Relaxed structures: amorphous Ge50Sn14Sb5S31

A learned potential made each cell by melting and quenching, and DFT then relaxed it at 0 K.

A cell of the glass, with its volume free (Ge50S31Sb4Sn14), relaxed in r2SCAN+rVV10:
99
Lattice="13.384 0 0 0 13.384 0 0 0 13.384" pbc="T T T"
Ge 7.731 0.827 0
Sn 11.942 11.876 0.064
S 8.796 12.219 0.17
S 3.042 10.246 0.38
S 12.726 6.548 0.559
Sn 5.71 10.657 0.834
Ge 11.005 5.005 0.974
S 8.346 8.867 1.049
Ge 2.13 12.118 1.201
Ge 11.855 1.175 1.522
S 5.218 7.919 1.46
S 12.44 3.395 1.822
Ge 2.733 1.014 2.037
S 5.318 4.127 2.021
Ge 10.287 9.535 2.016
Sn 2.161 3.963 2.123
Ge 8.051 1.725 2.306
Sn 0.9 8.679 2.414
Sb 7.726 4.422 2.501
S 0.294 11.567 2.519
Sn 7.304 7.535 2.859
Ge 0.415 0.479 2.973
S 10.33 5.766 3.011
S 2.262 6.538 3.043
Ge 10.103 0.778 3.195
Ge 9.468 11.686 3.237
Ge 4.03 7.884 3.347
Ge 6.986 11.27 3.622
Ge 6.568 0.4 3.777
S 2.861 9.789 3.815
Ge 4.209 1.052 4.005
Sn 12.675 5.144 4.008
Ge 3.633 3.443 4.404
Ge 10.492 8.545 4.38
S 12.718 7.927 4.673
Ge 7.516 3.905 5.109
Ge 13.083 0.32 5.333
Ge 5.383 7.197 5.291
S 10.48 10.809 5.266
Ge 10.947 1.529 5.484
Ge 5.321 4.735 5.663
Ge 12.814 11.243 5.751
Ge 7.307 1.54 5.871
S 1.815 3.306 5.913
Ge 11.222 3.964 5.993
Ge 6.952 11.107 6.137
Ge 3.882 0.306 6.317
Ge 9.297 7.488 6.331
S 3.462 7.701 6.468
Ge 7.035 8.599 6.522
Sn 2.147 10.03 6.462
Ge 9.054 5.037 6.573
S 4.639 11.494 6.606
Ge 1.565 1.176 6.676
Ge 0.092 8.008 6.998
Ge 9.281 0.741 7.098
Ge 5.511 1.637 7.563
Ge 8.786 11.765 7.83
Ge 11.081 8.175 7.915
Ge 12.675 3.904 7.968
Ge 5.232 4.101 8.026
Ge 0.994 5.77 8.136
S 12.484 11.352 8.162
Ge 4.194 7.376 8.599
S 6.461 7.888 8.629
Ge 0.325 1.801 8.682
Sb 7.767 4.91 8.963
Ge 10.562 10.359 9.118
Sb 8.759 2.267 9.365
Ge 3.315 5.147 9.355
S 3.007 9.137 9.405
Sn 5.256 10.696 9.481
Ge 6.48 1.011 9.73
Ge 13.001 13.054 9.667
S 11.354 4.326 9.809
S 7.63 12.324 9.812
Ge 11.372 6.632 9.876
S 3.624 12.71 9.998
S 0.26 6.746 10.159
S 1.586 2.567 10.356
Sn 1.561 11.646 10.854
S 11.202 13.147 11.108
Sn 4.414 1.397 11.504
Sb 9.451 7.109 11.707
Sn 8.466 10.44 11.659
Sn 13.371 3.935 11.782
Sn 1.719 8.793 11.781
Sn 3.832 6.392 11.862
S 6.032 9.715 11.857
Ge 9.147 2.456 12.05
S 6.2 5.602 12.133
S 12.461 9.674 12.129
Ge 11.525 1.739 12.385
S 0.957 13.07 12.842
S 3.006 4.276 13.012
Ge 8.772 4.795 13.012
Ge 5.365 3.661 13.119
S 5.599 0.059 13.362
Ge 11.288 8.209 13.381

A cell of the glass, with its volume free (Ge50S31Sb6Sn14), relaxed in r2SCAN+rVV10:
101
Lattice="13.4944 0 0 0 13.4944 0 0 0 13.4944" pbc="T T T"
Ge 11.124 7.092 0.154
Ge 10.115 9.386 0.155
Ge 7.731 8.883 0.317
Ge 7.595 12.649 0.38
S 0.82 12.888 0.395
S 9.689 3.641 0.712
Ge 3.494 8.315 0.692
Ge 3.113 12.324 0.669
S 1.696 6.552 0.831
S 3.864 1.091 1.227
Ge 7.676 6.556 1.275
S 0.363 9.788 1.328
Ge 2.696 3.064 1.369
Ge 13.247 7.594 1.441
S 9.67 13.018 1.424
Ge 4.93 4.079 1.666
Ge 9.906 5.658 1.707
Sn 11.309 2.055 1.963
S 12.813 4.184 1.967
S 5.935 12.328 1.964
Ge 10.345 10.914 2.095
Sn 7.265 2.749 2.306
Sb 6.373 9.569 2.578
Ge 0.268 0.067 2.673
Ge 12.694 11.109 2.883
Ge 1 3.176 3.25
Ge 6.277 0.445 3.525
Ge 6.777 7.013 3.507
Sn 2.899 10.282 3.479
Ge 4.835 5.557 3.689
Ge 12.815 7.145 3.842
Ge 8.584 10.433 3.81
S 2.305 12.824 3.894
Ge 10.671 5.895 4.077
S 3.086 6.977 4.11
Ge 1.284 5.595 4.302
S 9.662 2.773 4.615
Ge 12.776 9.454 4.755
Ge 7.847 12.549 4.834
Ge 4.172 0.315 4.917
S 3.302 2.409 4.999
S 12.209 0.191 5.204
Ge 8.573 6.762 5.151
S 4.734 10.668 5.28
Sn 9.861 0.544 5.648
Ge 11.332 4.024 5.607
Ge 4.682 4.084 5.705
S 1.286 9.992 5.656
Ge 8.983 9.084 5.839
Sn 0.132 2.484 6.104
Ge 5.292 8.517 6.095
Sb 6.904 2.952 6.627
S 1.086 5.253 6.625
Ge 11.254 9.418 6.682
Ge 6.811 12.079 6.988
Ge 4.334 12.339 7.009
Ge 8.092 5.317 7.143
Ge 7.155 9.682 7.346
Sn 13.476 12.611 7.338
Ge 3.196 4.91 7.52
Ge 10.468 5.112 7.731
S 11.288 11.301 7.922
S 3.793 8.655 7.987
Sn 1.176 8.764 7.953
S 9.377 1.278 8.072
Ge 11.421 7.385 8.092
S 12.953 1.473 8.611
S 2.907 3.061 8.832
Ge 7.934 13.114 8.853
Sb 6.588 6.283 9.177
Ge 3.82 6.642 9.237
Ge 6.247 2.846 9.273
Ge 13.417 6.426 9.343
S 1.366 10.946 9.383
Ge 7.648 8.675 9.524
S 6.009 0.612 9.692
Ge 11.07 1.989 9.75
Sn 3.958 11.007 9.675
Ge 11.482 4.529 9.969
Ge 9.958 8.028 9.974
Ge 4.296 3.873 10.54
S 8.126 3.082 10.566
Sb 10.822 10.236 11.179
Sb 8.477 11.912 11.197
S 13.23 7.825 11.267
Ge 7.72 5.125 11.394
Ge 10.108 6.064 11.461
Sn 11.034 0.012 11.643
Sn 2.131 6.687 11.595
Sb 6.426 9.808 11.613
Sn 0.96 0.865 11.775
Sn 0.452 10.351 11.844
S 3.736 12.82 11.899
S 2.855 9.265 12.08
Sn 4.928 1.526 12.321
S 4.883 7.123 12.568
S 1.902 3.208 12.697
S 12.222 1.911 12.857
Sn 13.079 4.431 12.853
Ge 6.085 5.374 13.363
S 7.233 1.441 13.462

A cell of the glass, with its volume free (Ge50S31Sb4Sn14), relaxed in r2SCAN+rVV10:
99
Lattice="13.3443 0 0 0 13.3443 0 0 0 13.3443" pbc="T T T"
Ge 11.921 4.015 0.128
Ge 6.692 6.801 0.093
S 9.707 9.209 0.165
Ge 2.862 8.1 0.311
S 12.9 7.463 0.469
Ge 3.711 4.291 0.958
Sn 3.444 1.584 1.118
Ge 10.441 13.273 1.078
S 0.79 1.243 1.267
Ge 13.304 10.9 1.28
Ge 4.974 7.776 1.573
Sn 8.739 11.17 1.589
Ge 4.747 11.656 1.626
Ge 8.538 6.635 1.751
Ge 0.978 8.671 1.803
S 5.966 0.315 2.036
Ge 8.344 4.245 2.227
Sn 11.365 6.549 2.223
S 11.813 11.927 2.664
Ge 4.449 5.737 2.836
Sn 12.302 1.221 3.389
S 0.171 5.61 3.378
Sb 5.782 9.525 3.405
S 2.968 11.879 3.384
S 10.126 3.604 3.563
Ge 6.396 4.53 3.695
S 11.54 8.608 3.691
S 3.122 2.423 3.755
Ge 7.837 7.857 3.815
Ge 9.54 9.617 3.782
Ge 1.193 7.566 4.086
S 8.317 0.313 4.262
Ge 6.033 0.412 4.311
Sn 1.677 0.391 4.489
Ge 5.198 2.692 4.787
Ge 3.369 6.697 4.853
Sn 0.368 3.658 5.156
Ge 7.735 5.938 5.321
Ge 4.553 11.947 5.306
Ge 9.61 4.327 5.647
Ge 4.06 9.031 5.617
S 9.951 10.744 5.704
S 11.386 0.903 5.995
S 0.424 11.016 6.114
Ge 9.232 0.863 6.22
Sn 13.128 8.556 6.266
Ge 7.694 11.042 6.346
Ge 2.45 5.003 6.41
S 3.098 0.125 6.55
S 11.699 4.704 6.601
Ge 4.611 3.877 6.897
S 8.479 2.843 6.979
Sn 10.182 8.228 7.062
Sb 6.325 5.94 7.533
Sn 2.653 10.871 7.501
Ge 5.412 8.522 7.81
S 8.572 12.808 7.897
Sn 5.937 13.262 7.855
S 0.43 2.027 8.026
S 7.555 9.374 8.016
Sn 12.318 12.189 8.069
S 1.664 8.349 8.247
Ge 12.02 3.425 8.634
Ge 1.979 5.643 8.761
S 9.878 6.477 8.963
S 10.986 9.998 9.005
Sb 4.689 2.399 9.112
Ge 2.067 3.095 9.273
S 1.137 11.608 9.616
Ge 13.237 5.196 9.862
Ge 10.14 2.221 9.992
Ge 7.396 5.66 10.037
S 5.719 11.922 9.981
Ge 1.164 9.409 10.231
Ge 4.729 8.312 10.294
Ge 3.618 6.116 10.512
Ge 11.466 6.71 10.457
Ge 5.365 4.427 10.702
Ge 12.121 9.06 10.728
Ge 3.992 0.012 10.865
Ge 9.036 4.167 11.142
Sn 12.963 0.331 11.154
Ge 6.956 7.797 11.22
Sn 8.396 10.076 11.241
S 1.659 2.462 11.465
Sn 7.482 13.204 11.616
Ge 3.136 9.648 11.768
S 11.34 2.192 12.06
Ge 0.619 4.464 12.089
S 5.47 1.235 12.16
S 10.479 5.63 12.279
S 10.849 12.242 12.335
Ge 2.567 5.826 12.74
Ge 11.67 10.167 12.895
Ge 3.306 11.985 12.851
Ge 5.87 4.442 13.127
S 6.831 11.088 13.222
Sb 8 2.843 13.325
Ge 0.975 12.708 13.316

A cell of the glass, with its volume free (Ge50S31Sb6Sn14), relaxed in r2SCAN+rVV10:
101
Lattice="13.5711 0 0 0 13.5711 0 0 0 13.5711" pbc="T T T"
S 12.092 7.308 0.178
S 5.731 12.978 0.234
Ge 6.212 3.93 0.263
Sn 3.272 0.231 0.361
S 3.372 4.696 0.483
Ge 6.185 7.617 0.78
Ge 0.726 1.893 0.884
Ge 2.079 11.452 0.971
Ge 11.342 12.889 1.397
Ge 11.391 10.478 1.637
Sn 10.072 2.129 1.715
S 7.243 5.811 1.886
Ge 0.225 12.845 1.897
S 5.899 2.369 1.965
Sn 9.078 9.212 1.987
Ge 4.378 7.911 2.48
Ge 2.682 9.695 2.578
Sn 0.88 5.844 2.705
S 0.706 8.619 2.667
S 1.177 2.838 2.935
S 11.375 3.894 3.026
S 4.18 12.659 3.348
Sn 6.671 11.207 3.358
Ge 7.586 2.691 3.464
S 10.174 7.391 3.501
S 3.354 6.275 3.662
Ge 12.729 9.997 3.705
Sn 3.782 3.254 3.801
S 7.718 0.287 3.92
S 5.919 8.583 4.066
S 9.218 10.732 4.152
Sn 7.91 6.459 4.273
Ge 0.54 12.04 4.26
Ge 2.894 11.12 4.496
Sn 10.433 13.177 4.543
Sn 9.753 4.203 4.827
Ge 4.127 0.717 4.969
S 13.518 5.886 5.153
Sn 13.32 3.124 5.304
S 6.185 3.8 5.254
Sn 10.704 8.971 5.477
Ge 6.45 0.247 5.877
Ge 0.113 0.15 6.012
S 10.004 1.908 5.995
S 6.524 11.449 5.985
S 2.357 3.552 6.176
Ge 4.986 7.867 6.156
Sn 2.102 6.234 6.438
Ge 4.495 10.377 6.359
Ge 2.517 13.545 6.692
Sb 7.626 7.956 6.862
S 10.448 12.088 7.042
Sb 10.626 5.803 7.08
Ge 8.233 1.4 7.355
Ge 6.989 3.585 7.389
Sb 13.53 9.481 7.38
Ge 12.675 12.096 7.616
Ge 2.638 2.042 7.926
Ge 3.51 11.733 8.085
S 12.889 2.776 8.162
Ge 8.144 5.721 8.162
Sb 5.17 2.101 8.676
Ge 1.94 10.117 9.041
Ge 9.546 13.409 8.988
Ge 11.684 4.41 9.056
Ge 1.362 5.808 9.051
Sb 11.55 8.349 9.148
S 4.699 7.241 9.386
S 7.972 11.688 9.443
Ge 6.01 9.317 9.453
Ge 0.847 1.876 9.718
Ge 2.502 7.831 9.94
S 9.966 3.33 10.102
Ge 12.862 6.25 10.267
Sn 4.831 12.608 10.273
Sb 12.404 12.651 10.394
Ge 4.398 3.616 10.624
Ge 1.933 3.929 10.652
Ge 7.948 6.083 10.665
S 7.68 8.454 10.937
Ge 1.201 11.502 10.931
Ge 5.447 5.806 11.084
Ge 11.45 10.182 11.078
Ge 8.975 10.447 11.07
S 2.589 13.334 11.338
Ge 9.123 1.29 11.418
S 4.907 10.326 11.417
Ge 6.519 0.448 11.888
Sn 10.045 4.879 12.165
S 5.016 2.244 12.372
Ge 2.195 7.822 12.368
Ge 0.201 6.313 12.595
Ge 11.224 0.32 12.701
Ge 1.192 10.013 12.847
S 8.487 2.971 13.092
Ge 1.367 4.119 13.056
Ge 4.228 6.589 13.11
S 8.308 11.215 13.053
Ge 12.413 9.499 13.263
S 12.033 2.377 13.471
Ge 6.051 10.629 13.53

A cell of the glass, with its volume free (Ge50S31Sb4Sn14), relaxed in r2SCAN+rVV10:
99
Lattice="13.4184 0 0 0 13.4184 0 0 0 13.4184" pbc="T T T"
Ge 11.322 6.734 0.035
S 3.094 3.426 0.163
S 6.762 8.136 0.309
Ge 8.6 9.544 0.262
Sn 4.513 5.499 0.369
Ge 0.041 5.714 0.766
Sb 7.809 4.22 0.958
Ge 10.345 0.749 1.218
Ge 2.78 0.622 1.348
Sn 5.55 1.251 1.271
Ge 7.939 11.673 1.436
Ge 9.965 8.048 1.637
S 5.683 11.875 1.601
Ge 1.208 7.636 1.732
Ge 13.025 3.545 1.895
Ge 0.328 11.419 2.007
S 5.69 4.207 2.255
S 3.269 6.805 2.372
Sn 5.097 8.908 2.383
S 2.461 12.011 2.418
Ge 9.178 2.462 2.525
Ge 8.544 6.289 2.519
Ge 1.448 2.134 2.813
Ge 11.984 12.963 2.788
Ge 0.235 9.305 3.257
Ge 11.165 3.499 3.548
Ge 11.24 8.974 3.533
Ge 8.506 12.166 3.799
S 6.864 7.138 3.867
S 3.008 3.298 4.01
Ge 10.707 11.303 4.083
Ge 5.042 12.175 4.11
S 5.795 1.053 4.277
Ge 8.058 1.143 4.319
Ge 9.95 5.458 4.29
S 0.468 6.023 4.334
Ge 0.119 0.748 4.358
S 6.937 11.033 4.897
Sn 6.112 4.822 5.096
Sn 2.815 5.705 5.087
S 3.409 9.282 5.291
Ge 10.81 7.417 5.385
Ge 1.253 9.962 5.424
Ge 12.034 2.337 5.545
S 8.602 4.432 5.761
Ge 0.589 12.324 5.965
Ge 11.615 11.796 6.236
Sn 2.621 1.993 6.275
Ge 12.871 6.564 6.258
Sn 7.138 8.279 6.485
Ge 10.76 0.618 6.82
Ge 8.493 1.548 6.785
Ge 12.74 4.224 7.093
Ge 0.189 8.713 7.294
S 4.776 2.763 7.44
S 1.586 4.163 7.376
Ge 9.717 8.124 7.441
Sn 4.613 9.796 7.509
Sb 6.17 0.521 7.738
S 6.177 6.118 7.664
Sb 11.425 10.058 8.195
S 3.301 11.872 8.22
Sn 0.943 0.262 8.375
Ge 9.111 3.257 8.558
S 11.774 1.057 8.795
S 3.616 7.794 8.762
S 8.421 12.378 8.764
Ge 11.256 4.331 9.104
Sn 3.88 4.695 9.088
Ge 7.482 5.052 9.167
Ge 1.655 8.734 9.234
Ge 10.411 6.702 9.439
Sn 7.927 10.107 9.694
S 0.212 11.864 9.941
Ge 2.298 10.964 10.067
Sn 6.51 1.686 10.303
S 8.379 6.593 10.495
Sn 10.17 13.141 10.484
S 5.991 4.137 10.647
S 8.908 2.18 10.659
S 1.626 1.414 11.02
Ge 0.5 7.622 11.068
Ge 11.472 7.97 11.288
Ge 2.544 3.509 11.381
S 6.043 10.684 11.364
Ge 11.992 4.008 11.458
Ge 10.118 10.058 11.603
Ge 5.418 8.4 11.68
Ge 0.7 5.236 11.851
S 5.223 0.765 12.036
Sn 3.839 11.812 12.277
S 10.314 4.79 12.806
Ge 1.066 0.334 12.943
Ge 1.4 8.917 12.98
Ge 0.312 11.269 13.006
Sb 12.31 1.926 13.229
S 3.647 9.234 13.174
S 11.472 11.018 13.237
S 8.637 13.284 13.391

A cell of the glass, with its volume free (Ge50S31Sb6Sn14), relaxed in r2SCAN+rVV10:
101
Lattice="13.4204 0 0 0 13.4204 0 0 0 13.4204" pbc="T T T"
Sn 8.525 0.457 0.211
Ge 8.602 4.503 0.194
Ge 3.056 10.085 0.16
S 0.987 6.944 0.332
Sn 0.459 4.235 0.419
Sn 5.525 12.731 0.427
S 6.097 2.028 0.492
Ge 10.317 6.168 0.508
S 7.754 10.686 0.675
Ge 10.032 2.566 0.799
Sn 1.369 13.361 0.883
Ge 3.015 7.708 0.964
S 3.366 3.943 1.241
Sn 6.83 7.894 1.205
S 9.659 8.035 1.497
S 7.193 5.232 1.782
S 3.569 11.492 1.808
S 11.839 5.396 2.038
Sn 9.897 10.827 2.202
Ge 1.895 2.484 2.379
Sn 5.664 3.248 2.701
Ge 11.164 3.309 2.845
Sb 12.981 8.784 2.769
S 12.638 13.109 2.829
S 6.478 12.863 3.105
Ge 8.791 13.305 3.137
S 3.713 1.249 3.332
Ge 2.853 6.964 3.294
Ge 1.407 4.915 3.751
Ge 7.886 2.101 3.92
Sb 6.02 10.54 3.928
Ge 12.946 11.242 3.987
S 9.314 3.927 4.099
Sn 8.996 7.248 4.142
S 1.655 8.708 4.129
S 8.401 9.961 4.299
Sn 12.991 1.854 4.473
Sb 5.177 7.298 4.553
S 11.624 7.773 4.633
Ge 5.101 4.684 5.005
Ge 13.274 6.205 5.417
S 11.274 11.031 5.446
Ge 3.245 1.551 5.544
Ge 9.731 12.717 5.468
Ge 2.833 4.001 5.59
S 10.993 1.185 5.976
Sb 1.3 11.412 6.124
Ge 7.356 1.762 6.343
S 12.531 4.178 6.317
Ge 1.118 0.591 6.395
Ge 5.535 11.583 6.465
Ge 5.216 0.617 6.656
Sn 10.043 3.758 6.709
S 9.595 6.669 6.863
Ge 6.47 4.025 6.955
Ge 4.342 8.024 7.016
Ge 3.543 10.377 7.215
Ge 0.172 7.716 7.444
Ge 9.116 11.775 7.69
Ge 7.681 6.041 7.826
Ge 13.051 10.217 7.888
Ge 2.618 4.459 7.981
Ge 2.453 6.901 8.108
Ge 7.047 10.543 8.148
Ge 8.412 0.634 8.307
Ge 6.381 8.096 8.424
Ge 0.851 0.979 8.818
Ge 4.849 3.763 8.806
Ge 4.77 1.271 8.992
S 12.498 6.662 9.089
Ge 11.109 11.399 9.078
Sb 0.415 3.611 9.222
Sb 10.341 2.054 9.442
Ge 3.084 11.066 9.601
Ge 12.139 0.129 9.677
S 8.893 5.203 9.684
Sn 10.163 7.499 9.949
S 0.796 10.668 9.929
Ge 2.859 0.116 9.969
Ge 6.746 0.454 10.148
S 2.706 7.496 10.258
Ge 6.583 11.394 10.522
Ge 5.32 4.916 10.934
Sn 5.319 7.656 10.882
Ge 8.433 1.793 11.308
Ge 0.588 6.785 11.277
S 1.606 4.059 11.418
Ge 7.629 4.162 11.352
Ge 4.514 10.196 11.409
Ge 10.82 10.528 11.453
Ge 13.25 9.329 11.717
S 11.423 6.456 12.031
Ge 8.319 10.141 11.97
S 7.712 7.921 12.069
S 3.132 0.368 12.263
Sn 12.683 0.478 12.292
Sn 4.008 2.979 12.376
S 11.64 2.82 12.603
S 10.783 12.32 12.968
S 4.689 6.702 13.368
S 0.815 10.643 13.403
